Relaxed structures: Pnma Ir3Si4(100) on P63/mmc Cr2AlC(0001)

4 cells of Ir3Si4(100) on 12 of Cr2AlC(0001), with [001] along [11-20]; the film is strained by −0.6% and −2.5% in the plane and +0.8% along its normal. The learned potential PET-MAD placed the film on the substrate, for up to three pairs of terminations. DFT then relaxed up to 6 Å on each side of the interface, with the rest of the substrate held and the rest of the film rigid, and the same atoms of each slab alone.

The interface (24 Al, 24 C, 48 Cr, 48 Ir and 64 Si atoms), relaxed in r2SCAN+rVV10:
208
Lattice="-5.6485 0 0 0 -14.6751 0 0 0 43.2" pbc="T T F"
Al -2.829 -13.039 6.503
Al -0.005 -13.039 6.503
Al -4.241 -10.593 6.503
Al -1.417 -10.593 6.503
Al -2.829 -8.147 6.503
Al -0.005 -8.147 6.503
Al -4.241 -5.701 6.503
Al -1.417 -5.701 6.503
Al -2.829 -3.255 6.503
Al -0.005 -3.255 6.503
Al -4.241 -0.809 6.503
Al -1.417 -0.809 6.503
Cr -4.237 -13.857 8.679
Cr -1.412 -13.857 8.679
Cr -2.824 -11.411 8.679
Cr 0 -11.411 8.679
Cr -4.237 -8.965 8.679
Cr -1.412 -8.965 8.679
Cr -2.824 -6.519 8.679
Cr 0 -6.519 8.679
Cr -4.237 -4.074 8.679
Cr -1.412 -4.074 8.679
Cr -2.824 -1.628 8.679
Cr 0 -1.628 8.679
C -2.824 -14.671 9.737
C 0 -14.671 9.737
C -4.236 -12.226 9.737
C -1.412 -12.226 9.737
C -2.824 -9.78 9.737
C 0 -9.78 9.737
C -4.236 -7.334 9.737
C -1.412 -7.334 9.737
C -2.824 -4.888 9.737
C 0 -4.888 9.737
C -4.236 -2.442 9.737
C -1.412 -2.442 9.737
Cr -5.647 -13.042 10.818
Cr -2.823 -13.042 10.818
Cr -4.235 -10.596 10.818
Cr -1.411 -10.596 10.818
Cr -5.647 -8.15 10.818
Cr -2.823 -8.15 10.818
Cr -4.235 -5.704 10.818
Cr -1.411 -5.704 10.818
Cr -5.647 -3.259 10.818
Cr -2.823 -3.259 10.818
Cr -4.235 -0.813 10.818
Cr -1.411 -0.813 10.818
Al -4.244 -13.835 12.891
Al -1.413 -13.845 12.895
Al -2.839 -11.41 12.893
Al -0.029 -11.414 12.903
Al -4.257 -8.955 12.906
Al -1.432 -8.963 12.907
Al -2.827 -6.512 12.902
Al -0.005 -6.526 12.909
Al -4.231 -4.091 12.883
Al -1.394 -4.093 12.886
Al -5.641 -1.633 12.884
Al -2.812 -1.621 12.879
Cr -2.795 -3.273 14.928
Cr -4.219 -0.787 14.926
Cr -2.819 -13.022 15.002
Cr -0.027 -13.046 15.014
Cr -4.283 -10.596 14.972
Cr -1.463 -10.622 15.007
Cr -2.876 -8.116 14.99
Cr -0.047 -8.134 15.011
Cr -4.26 -5.706 15.02
Cr -1.416 -5.709 15.021
Cr -5.63 -3.277 14.962
Cr -1.365 -0.793 14.951
C -4.199 -2.409 15.948
C -2.8 -14.654 16.025
C -2.9 -9.752 16.012
C -2.819 -4.878 16.047
C -1.337 -2.467 15.991
C -4.269 -12.231 16.055
C -1.428 -12.227 16.127
C -0.084 -9.831 16.053
C -4.285 -7.317 16.097
C -1.422 -7.319 16.12
C -0.011 -4.883 16.114
C -0.016 -0.007 16.077
Cr -2.734 -1.632 16.929
Cr -4.233 -3.995 17.047
Cr -4.235 -13.905 17.062
Cr -2.892 -11.381 17.125
Cr -4.368 -8.986 17.07
Cr -1.497 -8.967 17.063
Cr -1.428 -4.065 17.13
Cr -5.597 -1.643 17.122
Cr -1.419 -13.843 17.164
Cr -5.629 -11.427 17.171
Cr -2.855 -6.504 17.155
Cr -0.01 -6.483 17.2
Si -3.516 -12.686 18.908
Si -3.084 -8.895 18.868
Si -3.553 -5.185 18.912
Si -3.7 -1.562 18.913
Ir -1.304 -1.574 19.402
Ir -1.186 -12.549 19.537
Ir -4.527 -10.671 19.535
Ir -1.194 -5.314 19.508
Ir -4.547 -7.168 19.58
Ir -4.763 -14.412 19.834
Ir -1.033 -8.916 19.841
Ir -4.767 -3.42 19.811
Si -2.401 -14.426 20.236
Si -2.402 -3.418 20.196
Si -2.32 -10.746 20.294
Si -2.326 -7.094 20.32
Si -5.098 -5.355 21.246
Si -5.084 -12.462 21.252
Si -5.204 -1.581 21.285
Si -4.913 -8.927 21.382
Si -1.931 -12.597 22.042
Si -1.941 -5.227 22.043
Si -1.873 -8.919 22.11
Si -2 -1.578 22.056
Ir -3.493 -14.41 22.436
Ir -3.507 -10.756 22.41
Ir -3.51 -7.075 22.421
Ir -3.493 -3.414 22.423
Ir -0.049 -12.579 23.596
Ir -0.052 -5.249 23.591
Ir -0.064 -1.579 23.607
Ir -0.008 -8.916 23.666
Si -1.643 -14.415 23.975
Si -1.633 -10.755 23.976
Si -1.632 -7.08 23.975
Si -1.645 -3.419 23.972
Si -4.182 -14.409 24.732
Si -4.182 -10.74 24.732
Si -4.182 -7.071 24.732
Si -4.182 -3.403 24.732
Si -1.161 -12.592 25.736
Si -1.161 -8.923 25.736
Si -1.161 -5.254 25.736
Si -1.161 -1.585 25.736
Ir -2.4 -14.429 26.335
Ir -2.4 -10.76 26.335
Ir -2.4 -7.091 26.335
Ir -2.4 -3.423 26.335
Ir -4.584 -12.561 26.368
Ir -4.584 -8.892 26.368
Ir -4.584 -5.223 26.368
Ir -4.584 -1.554 26.368
Si -0.167 -14.408 27.38
Si -0.167 -10.739 27.38
Si -0.167 -7.071 27.38
Si -0.167 -3.402 27.38
Si -2.992 -12.575 28.165
Si -2.992 -8.906 28.165
Si -2.992 -5.237 28.165
Si -2.992 -1.568 28.165
Ir -1.759 -14.395 29.177
Ir -5.225 -12.601 29.209
Ir -1.759 -10.726 29.177
Ir -5.225 -8.932 29.209
Ir -1.759 -7.057 29.177
Ir -5.225 -5.263 29.209
Ir -1.759 -3.388 29.177
Ir -5.225 -1.595 29.209
Si -3.987 -14.432 29.808
Si -3.987 -10.763 29.808
Si -3.987 -7.094 29.808
Si -3.987 -3.425 29.808
Si -1.355 -12.571 30.812
Si -1.355 -8.903 30.812
Si -1.355 -5.234 30.812
Si -1.355 -1.565 30.812
Si -4.453 -12.575 31.572
Si -4.453 -8.906 31.572
Si -4.453 -5.237 31.572
Si -4.453 -1.568 31.572
Ir -2.857 -14.407 31.925
Ir -2.857 -10.738 31.925
Ir -2.857 -7.07 31.925
Ir -2.857 -3.401 31.925
Ir -0.649 -12.569 33.107
Ir -0.649 -8.9 33.107
Ir -0.649 -5.232 33.107
Ir -0.649 -1.563 33.107
Si -4.744 -14.403 33.515
Si -4.744 -10.735 33.515
Si -4.744 -7.066 33.515
Si -4.744 -3.397 33.515
Si -2.181 -14.4 34.209
Si -2.181 -10.731 34.209
Si -2.181 -7.063 34.209
Si -2.181 -3.394 34.209
Si -5.217 -12.563 35.348
Si -5.217 -8.894 35.348
Si -5.217 -5.225 35.348
Si -5.217 -1.557 35.348
Ir -1.853 -12.566 35.746
Ir -1.853 -8.897 35.746
Ir -1.853 -5.228 35.746
Ir -1.853 -1.56 35.746
Ir -3.986 -14.398 35.826
Ir -3.986 -10.729 35.826
Ir -3.986 -7.06 35.826
Ir -3.986 -3.392 35.826
Si -0.68 -14.397 36.711
Si -0.68 -10.728 36.711
Si -0.68 -7.06 36.711
Si -0.68 -3.391 36.711

The strained slab of Pnma Ir3Si4(100) alone (48 Ir and 64 Si atoms), relaxed in r2SCAN+rVV10:
112
Lattice="-5.6485 0 0 0 -14.6751 0 0 0 32" pbc="T T F"
Si -3.607 -12.568 7.033
Si -3.607 -8.899 7.033
Si -3.607 -5.23 7.033
Si -3.607 -1.561 7.033
Ir -4.77 -14.402 8.026
Ir -1.263 -12.568 7.967
Ir -4.77 -10.733 8.026
Ir -1.263 -8.899 7.967
Ir -4.77 -7.064 8.026
Ir -1.263 -5.23 7.967
Ir -4.77 -3.396 8.026
Ir -1.263 -1.561 7.967
Si -2.489 -14.402 8.38
Si -2.489 -10.733 8.38
Si -2.489 -7.064 8.38
Si -2.489 -3.396 8.38
Si -5.084 -12.568 9.559
Si -5.084 -8.899 9.559
Si -5.084 -5.23 9.559
Si -5.084 -1.562 9.559
Si -2.013 -12.569 10.258
Si -2.013 -8.9 10.258
Si -2.013 -5.231 10.258
Si -2.013 -1.563 10.258
Ir -3.569 -14.402 10.653
Ir -3.569 -10.734 10.653
Ir -3.569 -7.065 10.653
Ir -3.569 -3.396 10.653
Ir -0.122 -12.57 11.837
Ir -0.122 -8.901 11.837
Ir -0.122 -5.232 11.837
Ir -0.122 -1.563 11.837
Si -1.707 -14.406 12.188
Si -1.707 -10.737 12.188
Si -1.707 -7.069 12.188
Si -1.707 -3.4 12.188
Si -4.258 -14.396 12.958
Si -4.258 -10.727 12.958
Si -4.258 -7.058 12.958
Si -4.258 -3.39 12.958
Si -1.236 -12.579 13.962
Si -1.236 -8.91 13.962
Si -1.236 -5.241 13.962
Si -1.236 -1.573 13.962
Ir -2.476 -14.416 14.56
Ir -4.659 -12.548 14.593
Ir -2.476 -10.747 14.56
Ir -4.659 -8.879 14.593
Ir -2.476 -7.078 14.56
Ir -4.659 -5.21 14.593
Ir -2.476 -3.41 14.56
Ir -4.659 -1.541 14.593
Si -0.243 -14.395 15.605
Si -0.243 -10.726 15.605
Si -0.243 -7.058 15.605
Si -0.243 -3.389 15.605
Si -3.067 -12.562 16.39
Si -3.067 -8.893 16.39
Si -3.067 -5.224 16.39
Si -3.067 -1.555 16.39
Ir -1.835 -14.382 17.403
Ir -5.3 -12.588 17.434
Ir -1.835 -10.713 17.403
Ir -5.3 -8.919 17.434
Ir -1.835 -7.044 17.403
Ir -5.3 -5.25 17.434
Ir -1.835 -3.375 17.403
Ir -5.3 -1.581 17.434
Si -4.062 -14.419 18.033
Si -4.062 -10.75 18.033
Si -4.062 -7.081 18.033
Si -4.062 -3.412 18.033
Si -1.431 -12.558 19.038
Si -1.431 -8.89 19.038
Si -1.431 -5.221 19.038
Si -1.431 -1.552 19.038
Si -4.529 -12.562 19.798
Si -4.529 -8.893 19.798
Si -4.529 -5.224 19.798
Si -4.529 -1.555 19.798
Ir -2.933 -14.394 20.15
Ir -2.933 -10.725 20.15
Ir -2.933 -7.057 20.15
Ir -2.933 -3.388 20.15
Ir -0.725 -12.556 21.333
Ir -0.725 -8.887 21.333
Ir -0.725 -5.219 21.333
Ir -0.725 -1.55 21.333
Si -4.819 -14.39 21.74
Si -4.819 -10.722 21.74
Si -4.819 -7.053 21.74
Si -4.819 -3.384 21.74
Si -2.256 -14.387 22.434
Si -2.256 -10.718 22.434
Si -2.256 -7.05 22.434
Si -2.256 -3.381 22.434
Si -5.292 -12.55 23.573
Si -5.292 -8.881 23.573
Si -5.292 -5.212 23.573
Si -5.292 -1.544 23.573
Ir -1.928 -12.553 23.971
Ir -1.928 -8.884 23.971
Ir -1.928 -5.215 23.971
Ir -1.928 -1.547 23.971
Ir -4.062 -14.385 24.051
Ir -4.062 -10.716 24.051
Ir -4.062 -7.047 24.051
Ir -4.062 -3.378 24.051
Si -0.755 -14.384 24.937
Si -0.755 -10.715 24.937
Si -0.755 -7.047 24.937
Si -0.755 -3.378 24.937

The interface (24 Al, 24 C, 48 Cr, 48 Ir and 64 Si atoms), relaxed in r2SCAN+rVV10:
208
Lattice="-5.6485 0 0 0 -14.6751 0 0 0 44.8" pbc="T T F"
Al -2.829 -13.039 7.237
Al -0.005 -13.039 7.237
Al -4.241 -10.593 7.237
Al -1.417 -10.593 7.237
Al -2.829 -8.147 7.237
Al -0.005 -8.147 7.237
Al -4.241 -5.701 7.237
Al -1.417 -5.701 7.237
Al -2.829 -3.255 7.237
Al -0.005 -3.255 7.237
Al -4.241 -0.809 7.237
Al -1.417 -0.809 7.237
Cr -4.237 -13.857 9.413
Cr -1.412 -13.857 9.413
Cr -2.824 -11.411 9.413
Cr 0 -11.411 9.413
Cr -4.237 -8.965 9.413
Cr -1.412 -8.965 9.413
Cr -2.824 -6.519 9.413
Cr 0 -6.519 9.413
Cr -4.237 -4.074 9.413
Cr -1.412 -4.074 9.413
Cr -2.824 -1.628 9.413
Cr 0 -1.628 9.413
C -2.824 -14.671 10.471
C 0 -14.671 10.471
C -4.236 -12.226 10.471
C -1.412 -12.226 10.471
C -2.824 -9.78 10.471
C 0 -9.78 10.471
C -4.236 -7.334 10.471
C -1.412 -7.334 10.471
C -2.824 -4.888 10.471
C 0 -4.888 10.471
C -4.236 -2.442 10.471
C -1.412 -2.442 10.471
Cr -5.647 -13.042 11.552
Cr -2.823 -13.042 11.552
Cr -4.235 -10.596 11.552
Cr -1.411 -10.596 11.552
Cr -5.647 -8.15 11.552
Cr -2.823 -8.15 11.552
Cr -4.235 -5.704 11.552
Cr -1.411 -5.704 11.552
Cr -5.647 -3.259 11.552
Cr -2.823 -3.259 11.552
Cr -4.235 -0.813 11.552
Cr -1.411 -0.813 11.552
Al -4.228 -13.869 13.618
Al -1.408 -13.861 13.607
Al -5.639 -11.392 13.615
Al -2.819 -11.403 13.61
Al -4.235 -8.935 13.646
Al -1.422 -8.931 13.635
Al -2.833 -6.513 13.642
Al -0.011 -6.516 13.635
Al -4.25 -4.077 13.634
Al -1.42 -4.071 13.642
Al -2.84 -1.631 13.627
Al -0.002 -1.629 13.627
Cr -5.625 -13.047 15.664
Cr -2.82 -13.036 15.677
Cr -4.194 -10.561 15.674
Cr -1.414 -10.546 15.672
Cr -4.277 -5.706 15.746
Cr -1.426 -5.725 15.735
Cr -2.871 -3.245 15.711
Cr 0 -3.231 15.714
Cr -4.26 -0.816 15.731
Cr -1.43 -0.799 15.695
Cr -2.814 -8.116 15.774
Cr -0.019 -8.112 15.765
C -4.199 -12.271 16.722
C -1.392 -12.199 16.705
C -5.641 -9.756 16.733
C -2.874 -4.906 16.741
C -0.007 -14.664 16.751
C -2.791 -9.741 16.784
C -0.002 -4.864 16.789
C -1.444 -2.41 16.764
C -2.844 0 16.794
C -4.267 -7.317 16.862
C -1.436 -7.31 16.907
C -4.272 -2.414 16.853
Cr -1.411 -13.819 17.749
Cr -5.577 -11.383 17.656
Cr -1.454 -4.067 17.726
Cr -2.82 -11.386 17.805
Cr -4.234 -8.992 17.843
Cr -2.842 -1.613 17.802
Cr -4.227 -13.869 17.889
Cr -2.887 -6.482 17.916
Cr -0.035 -6.489 17.904
Cr -4.24 -4.03 17.905
Cr -0.089 -1.602 17.898
Cr -1.38 -8.982 17.964
Si -1.125 -10.972 19.491
Si -0.306 -3.489 19.609
Si -0.394 -14.365 19.714
Si -2.539 -4.767 19.67
Si -2.96 -12.742 19.849
Si -2.916 -8.714 19.934
Si -5.423 -7.69 19.893
Ir -4.314 -10.692 20.004
Si -2.982 -1.636 20.183
Ir -3.556 -6.543 20.803
Ir -0.645 -5.564 21.012
Ir -4.104 -3.667 21.036
Ir -0.632 -1.669 21.03
Ir -4.129 -14.375 21.056
Ir -0.761 -12.469 21.213
Ir -0.787 -9.378 21.159
Si -2.613 -10.907 21.757
Si -1.905 -14.496 21.989
Si -1.857 -3.585 22.005
Si -1.781 -7.41 22.054
Si -4.717 -9.203 22.828
Si -4.655 -5.431 22.81
Si -4.678 -1.779 22.773
Si -4.683 -12.773 22.878
Ir -3.469 -14.669 23.84
Ir -3.482 -7.316 23.753
Ir -3.464 -3.597 23.845
Ir -1.287 -12.847 23.943
Ir -3.469 -10.969 23.9
Ir -1.292 -9.102 23.921
Ir -1.267 -5.462 23.878
Ir -1.26 -1.785 23.88
Si -0.02 -14.646 24.474
Si -0.072 -10.975 24.452
Si -0.018 -7.287 24.453
Si -0.035 -3.617 24.458
Si -3.066 -12.792 25.492
Si -3.066 -9.123 25.492
Si -3.066 -5.455 25.492
Si -3.066 -1.786 25.492
Si -0.515 -12.795 26.252
Si -0.515 -9.127 26.252
Si -0.515 -5.458 26.252
Si -0.515 -1.789 26.252
Ir -4.57 -14.629 26.606
Ir -4.57 -10.96 26.606
Ir -4.57 -7.292 26.606
Ir -4.57 -3.623 26.606
Ir -2.392 -12.787 27.802
Ir -2.392 -9.119 27.802
Ir -2.392 -5.45 27.802
Ir -2.392 -1.781 27.802
Si -0.799 -14.622 28.16
Si -0.799 -10.953 28.16
Si -0.799 -7.284 28.16
Si -0.799 -3.615 28.16
Si -3.896 -14.611 28.916
Si -3.896 -10.943 28.916
Si -3.896 -7.274 28.916
Si -3.896 -3.605 28.916
Si -1.265 -12.762 29.925
Si -1.265 -9.093 29.925
Si -1.265 -5.425 29.925
Si -1.265 -1.756 29.925
Ir -0.024 -14.594 30.52
Ir -0.024 -10.925 30.52
Ir -0.024 -7.257 30.52
Ir -0.024 -3.588 30.52
Ir -3.489 -12.788 30.555
Ir -3.489 -9.119 30.555
Ir -3.489 -5.45 30.555
Ir -3.489 -1.782 30.555
Si -2.259 -14.612 31.566
Si -2.259 -10.943 31.566
Si -2.259 -7.274 31.566
Si -2.259 -3.606 31.566
Si -5.082 -12.778 32.35
Si -5.082 -9.11 32.35
Si -5.082 -5.441 32.35
Si -5.082 -1.772 32.35
Ir -0.668 -14.611 33.344
Ir -0.668 -10.943 33.344
Ir -0.668 -7.274 33.344
Ir -0.668 -3.605 33.344
Ir -2.833 -12.774 33.379
Ir -2.833 -9.105 33.379
Ir -2.833 -5.436 33.379
Ir -2.833 -1.767 33.379
Si -4.083 -14.607 33.991
Si -4.083 -10.939 33.991
Si -4.083 -7.27 33.991
Si -4.083 -3.601 33.991
Si -1.012 -12.774 34.993
Si -1.012 -9.106 34.993
Si -1.012 -5.437 34.993
Si -1.012 -1.768 34.993
Si -3.614 -12.772 35.759
Si -3.614 -9.103 35.759
Si -3.614 -5.434 35.759
Si -3.614 -1.766 35.759
Ir -5.103 -14.605 36.099
Ir -5.103 -10.937 36.099
Ir -5.103 -7.268 36.099
Ir -5.103 -3.599 36.099
Ir -1.771 -12.773 37.172
Ir -1.771 -9.104 37.172
Ir -1.771 -5.435 37.172
Ir -1.771 -1.767 37.172
Si -3.164 -14.606 37.52
Si -3.164 -10.938 37.52
Si -3.164 -7.269 37.52
Si -3.164 -3.6 37.52

The strained slab of Pnma Ir3Si4(100) alone (48 Ir and 64 Si atoms), relaxed in r2SCAN+rVV10:
112
Lattice="-5.6485 0 0 0 -14.6751 0 0 0 32" pbc="T T F"
Si -0.397 -14.239 7.015
Si -0.397 -10.571 7.016
Si -0.397 -6.902 7.015
Si -0.397 -3.233 7.015
Si -3.053 -12.406 7.884
Si -3.054 -8.738 7.884
Si -3.054 -5.069 7.884
Si -3.053 -1.4 7.884
Ir -0.807 -12.405 8.511
Ir -0.807 -8.736 8.511
Ir -0.807 -5.068 8.511
Ir -0.807 -1.399 8.511
Ir -4.261 -14.241 8.583
Ir -4.261 -10.572 8.583
Ir -4.261 -6.903 8.583
Ir -4.261 -3.234 8.583
Si -2.038 -14.24 9.516
Si -2.038 -10.571 9.516
Si -2.038 -6.902 9.516
Si -2.038 -3.233 9.516
Si -4.806 -12.405 10.315
Si -4.806 -8.736 10.315
Si -4.806 -5.068 10.315
Si -4.806 -1.399 10.315
Ir -3.562 -14.239 11.374
Ir -1.374 -12.405 11.392
Ir -3.562 -10.57 11.374
Ir -1.374 -8.736 11.392
Ir -3.562 -6.901 11.374
Ir -1.374 -5.067 11.392
Ir -3.562 -3.232 11.374
Ir -1.374 -1.399 11.392
Si -0.138 -14.24 11.969
Si -0.138 -10.571 11.969
Si -0.138 -6.902 11.969
Si -0.138 -3.233 11.969
Si -3.174 -12.403 12.992
Si -3.174 -8.734 12.992
Si -3.174 -5.066 12.992
Si -3.174 -1.397 12.992
Si -0.623 -12.406 13.752
Si -0.623 -8.738 13.752
Si -0.623 -5.069 13.752
Si -0.623 -1.4 13.752
Ir -4.678 -14.24 14.106
Ir -4.678 -10.572 14.106
Ir -4.678 -6.903 14.106
Ir -4.678 -3.234 14.106
Ir -2.5 -12.398 15.302
Ir -2.5 -8.73 15.302
Ir -2.5 -5.061 15.302
Ir -2.5 -1.392 15.302
Si -0.907 -14.233 15.66
Si -0.907 -10.564 15.66
Si -0.907 -6.895 15.66
Si -0.907 -3.226 15.66
Si -4.004 -14.222 16.416
Si -4.004 -10.553 16.416
Si -4.004 -6.885 16.416
Si -4.004 -3.216 16.416
Si -1.373 -12.373 17.425
Si -1.373 -8.704 17.425
Si -1.373 -5.036 17.425
Si -1.373 -1.367 17.425
Ir -0.132 -14.205 18.02
Ir -0.132 -10.537 18.02
Ir -0.132 -6.868 18.02
Ir -0.132 -3.199 18.02
Ir -3.597 -12.399 18.055
Ir -3.597 -8.73 18.055
Ir -3.597 -5.061 18.055
Ir -3.597 -1.393 18.055
Si -2.367 -14.223 19.066
Si -2.367 -10.554 19.066
Si -2.367 -6.885 19.066
Si -2.367 -3.217 19.066
Si -5.191 -12.389 19.85
Si -5.191 -8.721 19.85
Si -5.191 -5.052 19.85
Si -5.191 -1.383 19.85
Ir -0.776 -14.222 20.844
Ir -0.776 -10.554 20.844
Ir -0.776 -6.885 20.844
Ir -0.776 -3.216 20.844
Ir -2.941 -12.384 20.879
Ir -2.941 -8.716 20.879
Ir -2.941 -5.047 20.879
Ir -2.941 -1.378 20.879
Si -4.191 -14.219 21.491
Si -4.191 -10.55 21.491
Si -4.191 -6.881 21.491
Si -4.191 -3.212 21.491
Si -1.119 -12.386 22.494
Si -1.119 -8.717 22.494
Si -1.119 -5.048 22.494
Si -1.119 -1.379 22.494
Si -3.722 -12.383 23.259
Si -3.722 -8.714 23.259
Si -3.722 -5.045 23.259
Si -3.722 -1.377 23.259
Ir -5.211 -14.216 23.599
Ir -5.211 -10.547 23.599
Ir -5.211 -6.879 23.599
Ir -5.211 -3.21 23.599
Ir -1.879 -12.384 24.672
Ir -1.879 -8.715 24.672
Ir -1.879 -5.046 24.672
Ir -1.879 -1.378 24.672
Si -3.272 -14.217 25.02
Si -3.272 -10.549 25.02
Si -3.272 -6.88 25.02
Si -3.272 -3.211 25.02

The interface (24 Al, 24 C, 48 Cr, 48 Ir and 64 Si atoms), relaxed in r2SCAN+rVV10:
208
Lattice="-5.6485 0 0 0 -14.6751 0 0 0 44.8" pbc="T T F"
Al -2.829 -13.039 7.14
Al -0.005 -13.039 7.14
Al -4.241 -10.593 7.14
Al -1.417 -10.593 7.14
Al -2.829 -8.147 7.14
Al -0.005 -8.147 7.14
Al -4.241 -5.701 7.14
Al -1.417 -5.701 7.14
Al -2.829 -3.255 7.14
Al -0.005 -3.255 7.14
Al -4.241 -0.809 7.14
Al -1.417 -0.809 7.14
Cr -4.237 -13.857 9.315
Cr -1.412 -13.857 9.315
Cr -2.824 -11.411 9.315
Cr 0 -11.411 9.315
Cr -4.237 -8.965 9.315
Cr -1.412 -8.965 9.315
Cr -2.824 -6.519 9.315
Cr 0 -6.519 9.315
Cr -4.237 -4.074 9.315
Cr -1.412 -4.074 9.315
Cr -2.824 -1.628 9.315
Cr 0 -1.628 9.315
C -2.824 -14.671 10.373
C 0 -14.671 10.373
C -4.236 -12.226 10.373
C -1.412 -12.226 10.373
C -2.824 -9.78 10.373
C 0 -9.78 10.373
C -4.236 -7.334 10.373
C -1.412 -7.334 10.373
C -2.824 -4.888 10.373
C 0 -4.888 10.373
C -4.236 -2.442 10.373
C -1.412 -2.442 10.373
Cr -5.647 -13.042 11.454
Cr -2.823 -13.042 11.454
Cr -4.235 -10.596 11.454
Cr -1.411 -10.596 11.454
Cr -5.647 -8.15 11.454
Cr -2.823 -8.15 11.454
Cr -4.235 -5.704 11.454
Cr -1.411 -5.704 11.454
Cr -5.647 -3.259 11.454
Cr -2.823 -3.259 11.454
Cr -4.235 -0.813 11.454
Cr -1.411 -0.813 11.454
Al -4.225 -13.869 13.533
Al -1.399 -13.855 13.525
Al -5.634 -11.415 13.523
Al -2.822 -11.409 13.525
Al -4.234 -8.979 13.525
Al -1.406 -8.954 13.528
Al -5.636 -6.529 13.527
Al -2.843 -6.522 13.529
Al -4.243 -4.088 13.539
Al -1.413 -4.059 13.538
Al -5.638 -1.631 13.534
Al -2.837 -1.631 13.536
Cr -5.605 -13.042 15.61
Cr -2.815 -13.043 15.608
Cr -4.219 -10.604 15.627
Cr -1.381 -10.588 15.587
Cr -5.601 -8.155 15.622
Cr -2.857 -8.158 15.611
Cr -1.413 -5.715 15.581
Cr -2.867 -3.252 15.636
Cr -5.623 -3.248 15.63
Cr -1.409 -0.809 15.605
Cr -4.258 -5.734 15.664
Cr -4.243 -0.817 15.657
C -1.37 -12.191 16.632
C -1.402 -7.357 16.615
C -2.834 -14.653 16.685
C -4.185 -12.255 16.714
C -5.609 -9.792 16.704
C -2.838 -9.778 16.669
C -2.86 -4.932 16.666
C -0.005 -4.886 16.677
C -1.421 -2.429 16.665
C -5.642 -0.015 16.695
C -4.246 -7.351 16.799
C -4.24 -2.439 16.788
Cr -1.459 -4.095 17.617
Cr -1.391 -13.827 17.653
Cr -5.587 -11.417 17.71
Cr -2.765 -11.396 17.726
Cr -1.405 -8.993 17.651
Cr -2.764 -6.55 17.715
Cr -2.793 -1.588 17.735
Cr -4.22 -13.857 17.796
Cr -4.227 -8.981 17.817
Cr -0.084 -6.523 17.774
Cr -4.226 -4.086 17.833
Cr -0.068 -1.632 17.792
Si -0.312 -4.046 19.558
Si -1.272 -11.386 19.655
Si -1.192 -7.657 19.668
Si -1.214 -0.479 19.658
Ir -2.635 -13.29 19.89
Ir -2.64 -9.504 19.894
Ir -2.175 -5.499 19.921
Ir -2.195 -2.634 19.918
Ir -4.809 -11.397 20.755
Ir -4.751 -7.789 20.835
Ir -4.751 -0.359 20.82
Ir -4.298 -4.07 21.116
Si -0.594 -13.242 21.279
Si -0.602 -9.564 21.301
Si -0.345 -5.855 21.409
Si -0.354 -2.276 21.408
Si -2.904 -5.919 22.136
Si -2.914 -2.208 22.135
Si -3.025 -13.231 22.16
Si -3.03 -9.563 22.167
Si -5.546 -11.402 23.001
Si -5.531 -0.368 23.041
Si -5.533 -7.758 23.053
Si -5.52 -4.064 23.165
Ir -1.14 -13.222 23.71
Ir -3.346 -11.4 23.74
Ir -1.142 -9.582 23.716
Ir -3.318 -7.719 23.743
Ir -1.113 -2.206 23.745
Ir -3.319 -0.402 23.738
Ir -1.112 -5.918 23.751
Ir -3.306 -4.061 23.82
Si -4.58 -13.236 24.745
Si -4.58 -9.565 24.746
Si -4.551 -5.907 24.776
Si -4.551 -2.216 24.772
Si -1.732 -11.397 25.565
Si -1.732 -7.729 25.565
Si -1.732 -4.06 25.565
Si -1.732 -0.391 25.565
Ir -0.499 -13.217 26.578
Ir -3.964 -11.424 26.61
Ir -0.499 -9.549 26.578
Ir -3.964 -7.755 26.61
Ir -0.499 -5.88 26.578
Ir -3.964 -4.086 26.61
Ir -0.499 -2.211 26.578
Ir -3.964 -0.417 26.61
Si -2.726 -13.254 27.209
Si -2.726 -9.586 27.209
Si -2.726 -5.917 27.209
Si -2.726 -2.248 27.209
Si -0.095 -11.394 28.213
Si -0.095 -7.725 28.213
Si -0.095 -4.057 28.213
Si -0.095 -0.388 28.213
Si -3.193 -11.397 28.973
Si -3.193 -7.729 28.973
Si -3.193 -4.06 28.973
Si -3.193 -0.391 28.973
Ir -1.599 -13.231 29.327
Ir -1.599 -9.562 29.327
Ir -1.599 -5.894 29.327
Ir -1.599 -2.225 29.327
Ir -5.069 -11.389 30.523
Ir -5.069 -7.721 30.523
Ir -5.069 -4.052 30.523
Ir -5.069 -0.383 30.523
Si -3.477 -13.223 30.881
Si -3.477 -9.555 30.881
Si -3.477 -5.886 30.881
Si -3.477 -2.217 30.881
Si -0.925 -13.213 31.637
Si -0.925 -9.544 31.637
Si -0.925 -5.876 31.637
Si -0.925 -2.207 31.637
Si -3.948 -11.381 32.655
Si -3.948 -7.712 32.655
Si -3.948 -4.043 32.655
Si -3.948 -0.374 32.655
Ir -2.714 -13.215 33.245
Ir -0.539 -11.382 33.229
Ir -2.714 -9.546 33.245
Ir -0.539 -7.713 33.229
Ir -2.714 -5.877 33.245
Ir -0.539 -4.044 33.229
Ir -2.714 -2.208 33.245
Ir -0.539 -0.375 33.229
Si -4.946 -13.214 34.294
Si -4.946 -9.545 34.294
Si -4.946 -5.876 34.294
Si -4.946 -2.208 34.294
Si -2.067 -11.381 35.108
Si -2.067 -7.712 35.108
Si -2.067 -4.043 35.108
Si -2.067 -0.375 35.108
Ir -5.45 -11.378 36.025
Ir -5.45 -7.71 36.025
Ir -5.45 -4.041 36.025
Ir -5.45 -0.372 36.025
Ir -3.287 -13.216 36.109
Ir -3.287 -9.547 36.109
Ir -3.287 -5.878 36.109
Ir -3.287 -2.209 36.109
Si -1.032 -13.212 36.705
Si -1.032 -9.543 36.705
Si -1.032 -5.874 36.705
Si -1.032 -2.205 36.705
Si -3.758 -11.383 37.653
Si -3.758 -7.715 37.653
Si -3.758 -4.046 37.653
Si -3.758 -0.377 37.653
